Relaxed structures: Pnma SnS(100) on Pnma BaH2(001)

3 cells of SnS(100) on 2 of BaH2(001), with [010] along [010]; the film is strained by +4.2% and +1.6% in the plane and −1.9% along its normal. The learned potential PET-MAD placed the film on the substrate, for up to three pairs of terminations. DFT then relaxed up to 6 Å on each side of the interface, with the rest of the substrate held and the rest of the film rigid, and the same atoms of each slab alone.

The interface (20 Ba, 40 H, 24 S and 24 Sn atoms), relaxed in r2SCAN+rVV10:
108
Lattice="4.1273 0 0 0 13.4928 0 0 0 53.76" pbc="T T F"
H 1.046 6.551 7.152
H 1.046 13.297 7.152
Ba 3.101 5.079 7.375
Ba 3.101 11.825 7.375
H 3.098 2.511 7.578
H 3.098 9.258 7.578
H 1.034 4.31 8.736
H 1.034 11.056 8.736
Ba 1.034 1.731 9.031
Ba 1.034 8.478 9.031
H 3.092 6.496 9.636
H 3.092 13.242 9.636
H 3.093 3.169 10.679
H 3.093 9.916 10.679
Ba 1.033 5.122 11.202
Ba 1.033 11.869 11.202
H 1.031 0.974 11.545
H 1.031 7.721 11.545
H 3.095 5.764 12.624
H 3.095 12.511 12.624
Ba 3.095 1.619 12.968
Ba 3.095 8.365 12.968
H 1.032 3.572 13.501
H 1.032 10.318 13.501
H 1.032 0.199 14.563
H 1.032 6.945 14.563
Ba 3.095 4.992 15.096
Ba 3.095 11.739 15.096
H 3.095 2.391 15.44
H 3.095 9.137 15.44
H 1.032 4.355 16.537
H 1.032 11.102 16.537
Ba 1.032 1.754 16.882
Ba 1.032 8.501 16.882
H 3.095 6.548 17.415
H 3.095 13.294 17.415
H 3.095 3.174 18.476
H 3.095 9.921 18.476
Ba 1.032 5.127 19.009
Ba 1.032 11.874 19.009
H 1.032 0.982 19.353
H 1.032 7.729 19.353
H 3.095 5.818 20.376
H 3.095 12.449 20.511
Ba 3.095 1.578 20.789
Ba 3.095 8.407 20.776
H 1.031 3.584 21.329
H 1.032 10.304 21.32
H 1.032 6.931 22.298
H 1.031 0.247 22.374
Ba 3.095 5.06 22.779
Ba 3.095 11.702 23.06
H 3.095 2.564 23.175
H 3.095 8.958 23.353
H 1.032 4.635 24.424
H 1.031 10.848 24.37
Ba 1.031 1.939 24.549
Ba 1.032 8.245 24.719
H 3.095 0.284 24.916
H 3.095 6.384 25.093
Sn 3.095 4.894 26.39
Sn 3.095 12.902 27.142
S 1.032 6.255 27.347
S 1.031 1.087 27.467
Sn 3.096 8.847 27.582
S 1.032 10.421 27.823
S 3.096 3.724 29.346
Sn 1.033 2.145 29.934
S 3.095 7.961 29.896
S 3.098 12.726 29.928
Sn 1.033 6.196 30.007
Sn 1.034 11.148 30.412
Sn 3.099 0.773 32.711
Sn 3.099 5.271 32.711
Sn 3.099 9.768 32.711
S 1.031 3.606 33.06
S 1.031 8.103 33.06
S 1.031 12.601 33.06
S 3.095 1.354 35.278
S 3.095 5.851 35.278
S 3.095 10.349 35.278
Sn 1.032 3.02 35.626
Sn 1.032 7.518 35.626
Sn 1.032 12.015 35.626
Sn 3.094 4.215 38.182
Sn 3.094 8.713 38.182
Sn 3.094 13.21 38.182
S 1.035 1.378 38.543
S 1.035 5.875 38.543
S 1.035 10.373 38.543
S 3.098 3.629 40.746
S 3.098 8.127 40.746
S 3.098 12.624 40.746
Sn 1.034 1.969 41.107
Sn 1.034 6.466 41.107
Sn 1.034 10.964 41.107
Sn 3.095 0.829 43.722
Sn 3.095 5.327 43.722
Sn 3.095 9.824 43.722
S 1.03 3.642 44.052
S 1.03 8.139 44.052
S 1.03 12.637 44.052
S 3.098 1.401 46.253
S 3.098 5.898 46.253
S 3.098 10.396 46.253
Sn 1.032 3.102 46.585
Sn 1.032 7.6 46.585
Sn 1.032 12.097 46.585

The strained slab of Pnma SnS(100) alone (24 S and 24 Sn atoms), relaxed in r2SCAN+rVV10:
48
Lattice="4.1273 0 0 0 13.4928 0 0 0 33.6" pbc="T T F"
Sn 3.096 4.205 7.136
Sn 3.096 8.704 7.137
Sn 3.096 13.201 7.137
S 1.032 1.399 7.469
S 1.033 5.896 7.468
S 1.032 10.394 7.469
S 3.096 3.654 9.659
S 3.096 8.152 9.659
S 3.096 12.649 9.659
Sn 1.033 1.964 10.005
Sn 1.033 6.462 10.004
Sn 1.033 10.959 10.004
Sn 3.101 0.819 12.606
Sn 3.101 5.317 12.606
Sn 3.101 9.814 12.606
S 1.032 3.652 12.955
S 1.032 8.149 12.955
S 1.032 12.647 12.955
S 3.096 1.4 15.174
S 3.096 5.897 15.174
S 3.096 10.395 15.174
Sn 1.034 3.066 15.521
Sn 1.034 7.564 15.521
Sn 1.034 12.061 15.521
Sn 3.095 4.261 18.078
Sn 3.095 8.759 18.078
Sn 3.095 13.256 18.078
S 1.036 1.424 18.439
S 1.036 5.921 18.439
S 1.036 10.419 18.439
S 3.099 3.675 20.641
S 3.099 8.172 20.641
S 3.099 12.67 20.641
Sn 1.035 2.015 21.002
Sn 1.035 6.512 21.002
Sn 1.035 11.01 21.002
Sn 3.096 0.875 23.618
Sn 3.096 5.373 23.618
Sn 3.096 9.87 23.618
S 1.031 3.688 23.948
S 1.031 8.185 23.948
S 1.031 12.683 23.948
S 3.099 1.447 26.148
S 3.099 5.944 26.148
S 3.099 10.442 26.148
Sn 1.034 3.148 26.48
Sn 1.034 7.646 26.48
Sn 1.034 12.143 26.48
